Relaxed structures from a DFT study of F on O's site next to N on O's site in Ga2O3 (C2/m)

They can include metastable forms and reference structures, such as a clean host or a free molecule. Learned potentials proposed many of the starting structures, and made any amorphous part.

A periodic cell (FGa68NO100), relaxed in DD-r2SCAN (26.5% exact exchange):
170
Lattice="-3.3153 -4.5262 -11.2031 -1.3831 -12.0698 5.6015 -10.7797 6.0349 -5.6015" pbc="T T T"
Ga -13.391 1.507 -15.159
O -12.938 -4.531 -13.394
O -12.943 -1.51 -13.396
O -12.941 1.504 -13.395
Ga -10.096 -0.002 -12.852
Ga -10.086 -3.021 -12.846
O -9.1 -4.531 -12.552
O -9.108 -1.509 -12.558
Ga -13.295 -6.035 -12.238
Ga -13.287 -3.018 -12.248
Ga -13.295 -0.003 -12.242
O -11.409 -6.036 -11.559
O -5.33 -4.525 -11.567
O -11.42 -3.02 -11.561
O -11.42 -0.007 -11.558
O -7.358 -6.032 -10.883
O -13.461 -4.535 -10.85
O -13.463 -7.544 -10.849
O -7.381 -3.026 -10.832
O -13.465 -1.507 -10.85
Ga -11.579 -10.563 -10.174
Ga -11.611 -7.553 -10.167
Ga -5.487 -6.034 -10.168
Ga -11.607 -4.521 -10.164
Ga -5.502 -3.023 -10.166
Ga -11.589 -1.507 -10.166
Ga -11.597 1.505 -10.163
O -9.706 -7.558 -9.831
Ga -8.77 -6.036 -9.757
O -3.599 -6.035 -9.843
O -9.705 -4.513 -9.833
O -9.69 -1.521 -9.823
O -9.705 1.497 -9.83
Ga -8.712 -0.006 -9.55
Ga -8.69 -9.05 -9.518
Ga -8.692 -3.02 -9.519
O -11.924 -12.068 -9.014
O -11.944 -9.063 -9.023
O -5.847 -7.536 -9.018
O -11.933 -6.036 -9.022
O -5.846 -4.533 -9.018
O -11.947 -3.011 -9.021
O -5.851 -1.518 -9.008
O -11.935 -0.003 -9.011
O -11.933 3.015 -9.013
F -8.181 -6.034 -7.993
O -8.254 -12.07 -7.786
O -8.253 0.001 -7.789
O -8.28 -9.022 -7.746
O -8.28 -3.047 -7.748
Ga -11.485 -9.061 -7.263
Ga -5.379 -7.557 -7.255
Ga -11.48 -6.035 -7.256
Ga -5.375 -4.513 -7.257
Ga -11.487 -3.009 -7.261
Ga -11.471 3.017 -7.254
Ga -5.4 -13.578 -7.248
Ga -5.397 -10.563 -7.248
Ga -5.387 -1.507 -7.248
Ga -11.481 0.003 -7.249
O -4.41 -12.071 -6.967
O -10.495 -10.564 -6.96
O -4.391 -9.066 -6.981
O -10.495 -7.55 -7.019
O -4.406 -6.036 -6.978
O -10.496 -4.519 -7.021
O -4.385 -3.007 -6.978
O -10.496 -1.505 -6.961
O -10.49 1.508 -6.964
O -10.488 4.523 -6.964
Ga -8.599 -13.577 -6.629
Ga -8.598 -10.573 -6.63
Ga -2.5 -3.017 -6.645
Ga -8.597 -1.495 -6.632
Ga -8.595 1.51 -6.629
Ga -8.649 -7.605 -6.463
Ga -8.65 -4.464 -6.466
O -6.724 -13.584 -5.954
O -6.722 -10.577 -5.955
O -12.801 -9.06 -5.961
O -6.694 -7.612 -5.98
O -12.796 -6.032 -5.958
O -6.692 -4.458 -5.982
O -6.717 -1.494 -5.961
O -6.714 1.51 -5.956
N -8.732 -6.033 -5.342
O -2.665 -1.505 -5.252
O -8.765 -12.08 -5.237
O -8.772 -9.107 -5.198
O -2.684 -4.532 -5.246
O -8.772 -2.961 -5.202
O -8.761 0.01 -5.241
O -8.755 3.016 -5.24
Ga -6.886 -12.078 -4.557
Ga -6.862 -9.067 -4.555
Ga -12.963 -7.542 -4.56
Ga -6.94 -6.035 -4.571
Ga -6.859 -3.006 -4.564
Ga -6.877 0.01 -4.568
Ga -6.886 3.02 -4.561
O -5.019 -6.038 -4.253
O -4.99 -15.094 -4.236
O -4.989 -12.078 -4.236
O -4.974 -9.066 -4.238
O -11.083 -7.549 -4.234
O -11.084 -4.519 -4.234
O -4.971 -3.004 -4.239
O -11.089 -1.494 -4.229
O -4.98 0.007 -4.236
O -11.076 1.512 -4.237
Ga -4.006 -13.586 -3.952
Ga -4.02 -7.538 -3.959
Ga -10.045 -6.034 -4.014
Ga -4.025 -4.536 -3.965
Ga -3.987 -1.498 -3.963
Ga -10.088 0.005 -3.95
Ga -10.083 3.016 -3.954
Ga -3.999 -10.573 -3.948
Ga -10.118 -9.06 -3.925
Ga -10.119 -3.008 -3.929
O -7.213 -10.574 -3.405
O -7.207 -7.57 -3.404
O -7.2 -4.497 -3.403
O -7.215 -1.496 -3.421
O -7.219 1.51 -3.407
O -3.535 -13.578 -2.195
O -3.542 -10.564 -2.188
O -9.636 -9.057 -2.177
O -3.564 -7.539 -2.194
O -9.651 -6.035 -2.212
O -3.565 -4.534 -2.199
O -9.633 -3.012 -2.181
O -3.538 -1.505 -2.203
O -3.555 1.519 -2.189
Ga -6.782 -1.504 -1.665
Ga -6.768 -10.564 -1.643
Ga -6.766 -7.547 -1.647
Ga -6.765 -4.517 -1.643
O -5.78 -12.072 -1.361
O -5.784 -9.057 -1.352
O -5.793 -6.032 -1.351
O -11.874 -4.521 -1.362
O -5.784 -3.001 -1.344
Ga -9.972 -7.534 -1.051
Ga -9.975 -4.536 -1.057
Ga -3.88 -3.022 -1.066
Ga -3.877 0.007 -1.061
Ga -3.885 -12.072 -1.039
Ga -3.891 -9.052 -1.041
Ga -3.902 -6.036 -1.035
O -2.024 -9.043 -0.36
O -8.099 -7.54 -0.358
O -2.03 -6.027 -0.357
O -8.104 -4.526 -0.362
O -2.021 -3.018 -0.364
O -10.14 -6.037 0.348
O -4.056 -10.557 0.358
O -4.065 -7.539 0.36
O -4.068 -4.514 0.368
Ga -2.187 -10.559 1.042
Ga -2.2 -7.537 1.042
Ga -2.193 -4.522 1.038
O -6.374 -9.046 1.367
O -6.369 -6.024 1.381
Ga -5.383 -10.551 1.646
Ga -5.39 -7.538 1.653
O -2.543 -12.068 2.19
O -2.539 -9.047 2.193
O -2.55 -6.026 2.195
Ga -2.066 -12.07 3.945

A periodic cell (FGa68NO100, charge +2), relaxed in r2SCAN:
170
Lattice="-3.3555 -4.5596 -11.2827 -1.3864 -12.1589 5.6413 -10.8701 6.0794 -5.6413" pbc="T T T"
Ga -13.523 1.514 -15.271
O -13.041 -4.571 -13.475
O -13.045 -1.524 -13.492
O -13.061 1.512 -13.499
Ga -10.18 -0.019 -12.954
Ga -10.185 -3.048 -12.944
O -9.183 -1.533 -12.663
O -9.191 -4.569 -12.638
Ga -13.407 -6.08 -12.305
Ga -13.389 -3.043 -12.33
Ga -13.399 -0.008 -12.335
O -5.388 -4.572 -11.655
O -11.504 -6.092 -11.595
O -11.512 -3.053 -11.629
O -11.515 -0.002 -11.646
O -7.433 -6.089 -10.957
O -13.573 -7.607 -10.897
O -13.562 -4.583 -10.904
O -7.446 -3.057 -10.931
O -13.559 -1.526 -10.929
Ga -11.669 -10.634 -10.225
Ga -11.71 -7.608 -10.21
Ga -5.54 -6.088 -10.247
Ga -11.697 -4.562 -10.207
Ga -5.565 -3.052 -10.24
Ga -11.678 -1.526 -10.237
Ga -11.695 1.508 -10.245
O -3.638 -6.085 -9.927
O -9.776 -4.551 -9.865
O -9.769 -1.533 -9.901
O -9.771 1.508 -9.945
O -9.794 -7.613 -9.786
Ga -8.841 -6.085 -9.813
Ga -8.76 -9.134 -9.61
Ga -8.758 -3.036 -9.608
Ga -8.779 -0.017 -9.632
O -12.041 -12.151 -9.086
O -5.929 -7.595 -9.08
O -5.94 -4.584 -9.086
O -12.035 -3.044 -9.066
O -5.929 -1.536 -9.079
O -12.03 0.002 -9.08
O -11.91 3.08 -9.102
O -11.987 -9.107 -9.019
O -11.984 -6.104 -9.01
O -8.299 -12.181 -7.86
F -8.355 -6.109 -7.934
O -8.315 0.023 -7.857
O -8.375 -9.102 -7.813
O -8.317 -3.034 -7.823
Ga -5.445 -13.678 -7.298
Ga -5.425 -10.648 -7.306
Ga -5.407 -7.61 -7.321
Ga -5.438 -4.567 -7.322
Ga -11.562 -3.036 -7.298
Ga -5.468 -1.523 -7.305
Ga -11.575 0 -7.302
Ga -11.552 3.048 -7.297
Ga -11.579 -9.154 -7.236
Ga -11.585 -6.072 -7.231
O -10.553 4.566 -7.05
O -4.438 -12.168 -7.014
O -10.564 -10.665 -7.004
O -4.43 -9.129 -7.015
O -4.441 -6.081 -7.022
O -10.542 -4.564 -7.021
O -4.472 -3.043 -7.019
O -10.573 -1.516 -7.009
O -10.579 1.52 -7.023
Ga -8.662 -13.697 -6.696
Ga -8.644 -10.693 -6.697
Ga -2.575 -3.057 -6.717
Ga -8.67 -1.475 -6.687
Ga -8.68 1.534 -6.693
Ga -8.688 -4.434 -6.569
Ga -8.636 -7.712 -6.535
N -10.639 -7.609 -6.452
O -6.78 -13.693 -5.999
O -6.761 -10.65 -6.005
O -12.969 -9.132 -5.999
O -6.773 -7.58 -6.033
O -12.968 -6.067 -5.996
O -6.792 -4.565 -6.031
O -6.795 -1.515 -5.989
O -6.802 1.543 -6.013
O -8.826 -12.172 -5.289
O -8.764 -6.028 -5.328
O -2.709 -4.558 -5.28
O -2.772 -1.519 -5.289
O -8.843 0.013 -5.282
O -8.837 3.051 -5.304
O -8.754 -9.191 -5.237
O -8.842 -3.009 -5.236
O -10.964 -7.597 -4.93
Ga -13.21 -7.6 -4.661
Ga -6.944 -12.177 -4.591
Ga -6.886 -9.155 -4.559
Ga -6.888 -6.069 -4.596
Ga -6.948 -3.02 -4.568
Ga -6.969 0.017 -4.588
Ga -6.95 3.045 -4.599
O -5.045 -15.214 -4.268
O -5.041 -12.167 -4.265
O -5.006 -9.119 -4.275
O -5.01 -6.088 -4.275
O -11.144 -4.549 -4.31
O -5.056 -3.052 -4.258
O -11.174 -1.501 -4.255
O -5.068 0.016 -4.263
O -11.164 1.526 -4.26
Ga -4.063 -13.69 -3.973
Ga -4.041 -10.653 -3.977
Ga -10.119 -9.192 -4.015
Ga -4.008 -7.603 -3.975
Ga -10.092 -6.007 -4.036
Ga -4.039 -4.56 -3.983
Ga -4.103 -1.512 -3.982
Ga -10.171 0.011 -3.963
Ga -10.159 3.038 -3.98
Ga -10.196 -3.009 -3.939
O -7.283 -7.597 -3.459
O -7.286 -10.655 -3.426
O -7.292 -4.562 -3.434
O -7.306 -1.51 -3.423
O -7.312 1.531 -3.433
O -9.758 -9.077 -2.254
O -9.746 -6.106 -2.266
O -3.596 -13.682 -2.201
O -3.582 -10.639 -2.206
O -3.559 -7.598 -2.203
O -3.559 -4.557 -2.214
O -9.689 -3.044 -2.183
O -3.566 -1.524 -2.23
O -3.557 1.51 -2.223
Ga -6.833 -10.635 -1.651
Ga -6.821 -7.593 -1.675
Ga -6.823 -4.556 -1.654
Ga -6.845 -1.518 -1.656
O -5.863 -12.164 -1.367
O -5.835 -9.115 -1.386
O -5.827 -6.075 -1.384
O -11.956 -4.556 -1.381
O -5.843 -3.032 -1.329
Ga -3.969 -12.148 -1.069
Ga -3.911 -3.047 -1.074
Ga -3.913 0 -1.078
Ga -3.924 -9.117 -1.05
Ga -10.048 -7.59 -1.035
Ga -3.92 -6.081 -1.05
Ga -10.058 -4.56 -1.038
O -2.03 -9.131 -0.359
O -8.169 -7.587 -0.381
O -2.038 -6.075 -0.354
O -2.03 -3.035 -0.369
O -8.166 -4.567 -0.346
O -10.209 -6.064 0.348
O -4.104 -10.64 0.365
O -4.086 -7.604 0.353
O -4.092 -4.55 0.358
Ga -2.214 -10.63 1.039
Ga -2.201 -4.561 1.045
Ga -2.211 -7.594 1.052
O -6.433 -9.114 1.365
O -6.407 -6.08 1.377
Ga -5.447 -10.632 1.654
Ga -5.424 -7.609 1.652
O -2.427 -12.198 2.179
O -2.538 -9.127 2.205
O -2.572 -6.072 2.212
Ga -2.071 -12.157 3.983

A periodic cell (FGa68NO100, charge +1, net moment 1 μB), relaxed in r2SCAN:
170
Lattice="-3.3555 -4.5596 -11.2827 -1.3864 -12.1589 5.6413 -10.8701 6.0794 -5.6413" pbc="T T T"
Ga -13.517 1.518 -15.264
O -13.055 -4.562 -13.484
O -13.057 -1.521 -13.488
O -13.058 1.515 -13.49
Ga -10.183 -3.049 -12.938
Ga -10.184 -0.017 -12.948
O -9.188 -1.532 -12.654
O -9.191 -4.57 -12.635
Ga -13.419 -6.075 -12.321
Ga -13.412 -3.038 -12.332
Ga -13.408 -0.002 -12.331
O -11.513 -6.084 -11.623
O -5.389 -4.569 -11.648
O -11.521 -3.046 -11.635
O -11.518 -0.007 -11.641
O -7.437 -6.085 -10.953
O -13.586 -7.6 -10.921
O -13.586 -4.56 -10.928
O -7.449 -3.054 -10.921
O -13.575 -1.522 -10.928
Ga -11.678 -10.643 -10.239
Ga -11.721 -7.605 -10.227
Ga -5.54 -6.082 -10.245
Ga -11.711 -4.547 -10.236
Ga -5.56 -3.049 -10.237
Ga -11.684 -1.516 -10.237
Ga -11.689 1.517 -10.24
O -3.64 -6.081 -9.916
O -9.787 -4.546 -9.874
O -9.772 -1.525 -9.895
O -9.778 1.514 -9.911
O -9.796 -7.612 -9.79
Ga -8.844 -6.077 -9.803
Ga -8.756 -9.136 -9.596
Ga -8.766 -3.032 -9.6
Ga -8.783 -0.002 -9.62
O -12.038 -12.16 -9.08
O -12.053 -9.132 -9.079
O -5.93 -7.589 -9.084
O -12.055 -6.066 -9.082
O -5.927 -4.574 -9.082
O -12.046 -3.032 -9.076
O -5.92 -1.534 -9.073
O -12.04 0.002 -9.078
O -12.012 3.048 -9.084
F -8.277 -6.039 -7.967
O -8.301 -12.182 -7.851
O -8.278 -9.143 -7.825
O -8.319 -3.038 -7.819
O -8.307 0.015 -7.848
Ga -5.448 -13.679 -7.304
Ga -5.45 -10.641 -7.305
Ga -11.576 -9.147 -7.305
Ga -5.434 -7.602 -7.318
Ga -11.584 -6.053 -7.31
Ga -5.439 -4.558 -7.314
Ga -11.571 -3.02 -7.307
Ga -5.446 -1.523 -7.301
Ga -11.575 0.009 -7.304
Ga -11.564 3.044 -7.305
O -4.455 -12.159 -7.019
O -10.569 -10.664 -7.018
O -4.455 -9.121 -7.018
N -10.533 -7.591 -7.025
O -4.453 -6.08 -7.019
O -10.554 -4.541 -7.042
O -4.454 -3.042 -7.011
O -10.574 -1.507 -7.011
O -10.575 1.524 -7.015
O -10.565 4.563 -7.042
Ga -8.667 -13.695 -6.686
Ga -8.659 -10.686 -6.689
Ga -2.54 -3.044 -6.695
Ga -8.666 -1.482 -6.685
Ga -8.668 1.53 -6.681
Ga -8.668 -7.722 -6.561
Ga -8.709 -4.451 -6.564
O -6.78 -13.691 -5.996
O -6.776 -10.647 -5.987
O -12.913 -9.132 -6.003
O -6.802 -7.572 -6.034
O -12.913 -6.063 -6.005
O -6.802 -4.567 -6.026
O -6.782 -1.52 -5.992
O -6.78 1.523 -5.992
O -8.831 -12.172 -5.282
O -8.826 -6.051 -5.329
O -2.705 -4.561 -5.286
O -2.702 -1.52 -5.288
O -8.835 0.008 -5.279
O -8.831 3.043 -5.283
O -8.816 -9.162 -5.236
O -8.84 -3.008 -5.241
Ga -6.945 -12.175 -4.586
Ga -6.928 -9.151 -4.558
Ga -13.076 -7.599 -4.61
Ga -6.926 -6.072 -4.602
Ga -6.932 -3.02 -4.578
Ga -6.945 0.011 -4.589
Ga -6.945 3.04 -4.59
O -11.121 -7.597 -4.393
O -5.039 -15.209 -4.265
O -5.039 -12.166 -4.264
O -5.032 -9.118 -4.274
O -5.03 -6.083 -4.279
O -11.152 -4.552 -4.289
O -5.034 -3.042 -4.263
O -11.171 -1.506 -4.263
O -5.037 0.001 -4.26
O -11.168 1.526 -4.262
Ga -4.053 -13.686 -3.974
Ga -4.048 -10.646 -3.978
Ga -10.185 -9.131 -3.959
Ga -4.033 -7.601 -3.98
Ga -10.164 -6.068 -3.991
Ga -4.038 -4.564 -3.986
Ga -4.039 -1.518 -3.991
Ga -10.172 0.008 -3.973
Ga -10.164 3.039 -3.978
Ga -10.195 -3.022 -3.947
O -7.295 -7.595 -3.455
O -7.292 -10.658 -3.419
O -7.286 -4.554 -3.442
O -7.297 -1.511 -3.431
O -7.298 1.52 -3.428
O -3.575 -13.682 -2.206
O -3.579 -10.639 -2.208
O -9.703 -9.109 -2.202
O -3.574 -7.599 -2.207
O -9.699 -6.078 -2.223
O -3.576 -4.565 -2.212
O -9.696 -3.035 -2.191
O -3.57 -1.526 -2.219
O -3.566 1.514 -2.212
Ga -6.831 -7.597 -1.672
Ga -6.829 -4.557 -1.661
Ga -6.84 -1.519 -1.665
Ga -6.825 -10.644 -1.647
O -5.838 -12.166 -1.366
O -5.838 -9.116 -1.385
O -5.838 -6.078 -1.382
O -11.961 -4.557 -1.382
O -5.844 -3.034 -1.332
Ga -3.929 -12.159 -1.052
Ga -3.926 -9.119 -1.051
Ga -3.914 -3.049 -1.072
Ga -3.913 0 -1.073
Ga -10.049 -7.591 -1.042
Ga -3.929 -6.084 -1.048
Ga -10.056 -4.561 -1.046
O -2.033 -9.117 -0.363
O -8.162 -7.592 -0.363
O -2.042 -6.073 -0.359
O -8.163 -4.553 -0.353
O -2.035 -3.037 -0.364
O -10.218 -6.078 0.347
O -4.094 -10.636 0.355
O -4.093 -7.599 0.354
O -4.097 -4.55 0.358
Ga -2.205 -10.635 1.04
Ga -2.21 -7.595 1.047
Ga -2.205 -4.559 1.044
O -6.423 -9.12 1.372
O -6.412 -6.077 1.384
Ga -5.429 -10.638 1.657
Ga -5.427 -7.605 1.66
O -2.527 -12.164 2.195
O -2.548 -9.121 2.202
O -2.567 -6.074 2.205
Ga -2.081 -12.157 3.974

A periodic cell (FGa68NO100), relaxed in r2SCAN:
170
Lattice="-3.3555 -4.5596 -11.2827 -1.3864 -12.1589 5.6413 -10.8701 6.0794 -5.6413" pbc="T T T"
Ga -13.514 1.519 -15.264
O -13.046 -4.565 -13.489
O -13.051 -1.521 -13.49
O -13.049 1.515 -13.49
Ga -10.181 -3.043 -12.94
Ga -10.19 -0.002 -12.946
O -9.187 -4.564 -12.643
O -9.195 -1.52 -12.65
Ga -13.414 -6.08 -12.327
Ga -13.406 -3.041 -12.336
Ga -13.413 -0.003 -12.33
O -11.512 -6.08 -11.639
O -5.386 -4.559 -11.647
O -11.523 -3.043 -11.641
O -11.523 -0.007 -11.638
O -7.429 -6.077 -10.963
O -13.582 -7.6 -10.929
O -13.58 -4.568 -10.93
O -7.452 -3.049 -10.912
O -13.584 -1.519 -10.929
Ga -11.681 -10.641 -10.245
Ga -11.714 -7.609 -10.239
Ga -5.541 -6.078 -10.238
Ga -11.71 -4.555 -10.236
Ga -5.557 -3.045 -10.237
Ga -11.691 -1.519 -10.237
Ga -11.699 1.516 -10.234
O -9.795 -7.614 -9.897
O -3.639 -6.08 -9.911
O -9.793 -4.546 -9.899
O -9.777 -1.533 -9.891
O -9.792 1.507 -9.898
Ga -8.851 -6.081 -9.826
Ga -8.768 -9.116 -9.583
Ga -8.77 -3.043 -9.584
Ga -8.792 -0.006 -9.616
O -12.037 -12.156 -9.079
O -12.057 -9.13 -9.088
O -5.912 -7.591 -9.082
O -12.047 -6.081 -9.087
O -5.911 -4.566 -9.082
O -12.06 -3.034 -9.085
O -5.917 -1.529 -9.072
O -12.047 -0.004 -9.075
O -12.046 3.037 -9.078
F -8.246 -6.079 -8.049
O -8.319 -12.158 -7.84
O -8.345 -9.087 -7.8
O -8.345 -3.07 -7.801
O -8.317 0.001 -7.844
Ga -5.451 -13.679 -7.302
Ga -5.448 -10.641 -7.301
Ga -11.583 -9.128 -7.317
Ga -5.431 -7.613 -7.309
Ga -11.58 -6.079 -7.31
Ga -5.426 -4.547 -7.31
Ga -11.585 -3.031 -7.315
Ga -5.438 -1.519 -7.301
Ga -11.579 0.002 -7.302
Ga -11.569 3.039 -7.308
O -10.586 -7.605 -7.071
O -10.586 -4.553 -7.072
O -4.454 -12.161 -7.019
O -10.585 -10.642 -7.012
O -4.435 -9.133 -7.032
O -4.449 -6.081 -7.03
O -4.428 -3.029 -7.029
O -10.586 -1.516 -7.012
O -10.58 1.519 -7.015
O -10.578 4.557 -7.015
Ga -8.675 -13.677 -6.676
Ga -8.673 -10.65 -6.677
Ga -2.528 -3.04 -6.694
Ga -8.672 -1.506 -6.68
Ga -8.67 1.521 -6.678
Ga -8.726 -7.66 -6.511
Ga -8.726 -4.499 -6.514
O -6.783 -13.684 -5.994
O -6.781 -10.654 -5.995
O -12.906 -9.127 -6.001
O -6.753 -7.664 -6.019
O -12.902 -6.077 -5.998
O -6.751 -4.494 -6.021
O -6.775 -1.506 -6.001
O -6.773 1.521 -5.996
N -8.806 -6.078 -5.381
O -8.84 -12.168 -5.276
O -2.712 -4.565 -5.286
O -2.693 -1.517 -5.292
O -8.835 0.01 -5.28
O -8.83 3.039 -5.28
O -8.847 -9.174 -5.237
O -8.847 -2.983 -5.24
Ga -6.945 -12.167 -4.588
Ga -6.92 -9.133 -4.586
Ga -13.068 -7.598 -4.592
Ga -6.999 -6.08 -4.607
Ga -6.917 -3.028 -4.595
Ga -6.936 0.01 -4.598
Ga -6.945 3.043 -4.593
O -5.033 -15.205 -4.264
O -5.033 -12.167 -4.264
O -5.018 -9.132 -4.265
O -11.173 -7.604 -4.262
O -5.063 -6.082 -4.28
O -11.175 -4.553 -4.262
O -5.016 -3.026 -4.266
O -11.18 -1.505 -4.257
O -5.024 0.008 -4.263
O -11.167 1.523 -4.265
Ga -4.041 -13.686 -3.977
Ga -4.036 -10.651 -3.974
Ga -10.202 -9.128 -3.951
Ga -4.056 -7.593 -3.985
Ga -10.125 -6.078 -4.042
Ga -4.061 -4.57 -3.991
Ga -10.203 -3.03 -3.955
Ga -4.023 -1.51 -3.989
Ga -10.171 0.005 -3.976
Ga -10.165 3.038 -3.98
O -7.283 -10.652 -3.429
O -7.277 -7.625 -3.43
O -7.27 -4.531 -3.429
O -7.284 -1.507 -3.445
O -7.288 1.521 -3.431
O -3.555 -13.678 -2.21
O -3.563 -10.642 -2.203
O -9.703 -9.124 -2.193
O -3.585 -7.595 -2.209
O -9.72 -6.08 -2.228
O -3.585 -4.567 -2.214
O -9.701 -3.034 -2.197
O -3.559 -1.516 -2.218
O -3.575 1.531 -2.204
Ga -6.821 -10.642 -1.657
Ga -6.821 -7.602 -1.662
Ga -6.82 -4.55 -1.659
Ga -6.836 -1.515 -1.678
O -5.827 -12.161 -1.372
O -5.83 -9.123 -1.364
O -5.84 -6.076 -1.363
O -11.967 -4.555 -1.374
O -5.831 -3.024 -1.355
Ga -10.05 -7.59 -1.06
Ga -10.054 -4.57 -1.066
Ga -3.911 -3.044 -1.075
Ga -3.908 0.007 -1.07
Ga -3.917 -12.161 -1.047
Ga -3.923 -9.119 -1.05
Ga -3.933 -6.08 -1.044
O -2.04 -9.11 -0.36
O -8.161 -7.596 -0.359
O -2.046 -6.072 -0.357
O -8.166 -4.559 -0.363
O -2.036 -3.04 -0.364
O -10.218 -6.082 0.348
O -4.087 -10.635 0.358
O -4.096 -7.595 0.36
O -4.099 -4.547 0.368
Ga -2.208 -4.555 1.047
Ga -2.202 -10.637 1.051
Ga -2.215 -7.592 1.051
O -6.421 -9.113 1.379
O -6.415 -6.068 1.393
Ga -5.422 -10.629 1.66
Ga -5.429 -7.594 1.668
O -2.568 -12.157 2.205
O -2.565 -9.113 2.208
O -2.576 -6.07 2.21
Ga -2.076 -12.159 3.97
